Relaxed structures: SrLa2Se2F4

In SrLa2Se2F4, every Se atom was replaced by O or Te. Each began in the structure of SrLa2Se2F4, and the atoms and the lattice relaxed within its symmetry.

SrLa2Se2F4 (I4/mmm), relaxed in r2SCAN (our DFT code):
{"group": "I4/mmm", "cell": {"a": 4.133, "c": 20.193}, "sites": [["F", "8g", 0, 0.5, 0.07], ["La", "4e", 0, 0, 0.3504], ["Se", "4e", 0, 0, 0.1964], ["Sr", "2a", 0, 0, 0]]}

SrLa2Se2F4 (I4/mmm), relaxed in PBEsol+D3(BJ) (Quantum ESPRESSO):
{"group": "I4/mmm", "cell": {"a": 4.051, "c": 19.847}, "sites": [["F", "8g", 0, 0.5, 0.0703], ["La", "4e", 0, 0, 0.3503], ["Se", "4e", 0, 0, 0.1977], ["Sr", "2a", 0, 0, 0]]}

SrLa2Se2F4 (I4/mmm), relaxed in r2SCAN+SOC (our DFT code):
{"group": "I4/mmm", "cell": {"a": 4.133, "c": 20.194}, "sites": [["F", "8g", 0, 0.5, 0.07], ["La", "4e", 0, 0, 0.3504], ["Se", "4e", 0, 0, 0.1964], ["Sr", "2a", 0, 0, 0]]}

SrLa2Se2F4 (I4/mmm), relaxed in vdW-DF2 (SIESTA):
{"group": "I4/mmm", "cell": {"a": 4.233, "c": 20.677}, "sites": [["F", "8g", 0, 0.5, 0.0692], ["La", "4e", 0, 0, 0.3519], ["Se", "4e", 0, 0, 0.1964], ["Sr", "2a", 0, 0, 0]]}

SrLa2O2F4 (I4/mmm), unstable to distortion according to a learned potential, relaxed in r2SCAN (our DFT code):
{"group": "I4/mmm", "cell": {"a": 3.792, "c": 18.595}, "sites": [["F", "8g", 0, 0.5, 0.0819], ["La", "4e", 0, 0, 0.3275], ["O", "4e", 0, 0, 0.2054], ["Sr", "2a", 0, 0, 0]]}

SrLa2O2F4 (I4/mmm), unstable to distortion according to a learned potential, relaxed in r2SCAN+SOC (our DFT code):
{"group": "I4/mmm", "cell": {"a": 3.792, "c": 18.595}, "sites": [["F", "8g", 0, 0.5, 0.0819], ["La", "4e", 0, 0, 0.3275], ["O", "4e", 0, 0, 0.2054], ["Sr", "2a", 0, 0, 0]]}

SrLa2Te2F4 (I4/mmm), relaxed in r2SCAN (our DFT code):
{"group": "I4/mmm", "cell": {"a": 4.244, "c": 21.246}, "sites": [["F", "8g", 0, 0.5, 0.0652], ["La", "4e", 0, 0, 0.361], ["Sr", "2a", 0, 0, 0], ["Te", "4e", 0, 0, 0.1968]]}

SrLa2Te2F4 (I4/mmm), relaxed in PBEsol+D3(BJ) (Quantum ESPRESSO):
{"group": "I4/mmm", "cell": {"a": 4.147, "c": 20.786}, "sites": [["F", "8g", 0, 0.5, 0.0658], ["La", "4e", 0, 0, 0.3603], ["Sr", "2a", 0, 0, 0], ["Te", "4e", 0, 0, 0.2]]}

SrLa2Te2F4 (I4/mmm), relaxed in r2SCAN+SOC (our DFT code):
{"group": "I4/mmm", "cell": {"a": 4.244, "c": 21.247}, "sites": [["F", "8g", 0, 0.5, 0.0652], ["La", "4e", 0, 0, 0.3609], ["Sr", "2a", 0, 0, 0], ["Te", "4e", 0, 0, 0.1968]]}

SrLa2Te2F4 (I4/mmm), relaxed in vdW-DF2 (SIESTA):
{"group": "I4/mmm", "cell": {"a": 4.332, "c": 21.955}, "sites": [["F", "8g", 0, 0.5, 0.064], ["La", "4e", 0, 0, 0.3631], ["Sr", "2a", 0, 0, 0], ["Te", "4e", 0, 0, 0.196]]}

SrLa2Te2F4 (I4/mmm), held on the lattice of SrLa2Se2F4, relaxed in r2SCAN (our DFT code):
{"group": "I4/mmm", "cell": {"a": 4.133, "c": 20.193}, "sites": [["F", "8g", 0, 0.5, 0.0652], ["La", "4e", 0, 0, 0.3604], ["Sr", "2a", 0, 0, 0], ["Te", "4e", 0, 0, 0.1985]]}

SrLa2Te2F4 (I4/mmm), held on the lattice of SrLa2Se2F4, relaxed in PBEsol (our DFT code):
{"group": "I4/mmm", "cell": {"a": 4.086, "c": 20.033}, "sites": [["F", "8g", 0, 0.5, 0.0657], ["La", "4e", 0, 0, 0.3603], ["Sr", "2a", 0, 0, 0], ["Te", "4e", 0, 0, 0.2001]]}

SrLa2Te2F4 (I4/mmm), held on the lattice of SrLa2Se2F4, relaxed in r2SCAN+SOC (our DFT code):
{"group": "I4/mmm", "cell": {"a": 4.133, "c": 20.194}, "sites": [["F", "8g", 0, 0.5, 0.0652], ["La", "4e", 0, 0, 0.3604], ["Sr", "2a", 0, 0, 0], ["Te", "4e", 0, 0, 0.1985]]}

SrLa2Te2F4 (I4/mmm), held on the lattice of SrLa2Se2F4, relaxed in HSE06 (our DFT code):
{"group": "I4/mmm", "cell": {"a": 4.124, "c": 20.261}, "sites": [["F", "8g", 0, 0.5, 0.0656], ["La", "4e", 0, 0, 0.3599], ["Sr", "2a", 0, 0, 0], ["Te", "4e", 0, 0, 0.1996]]}
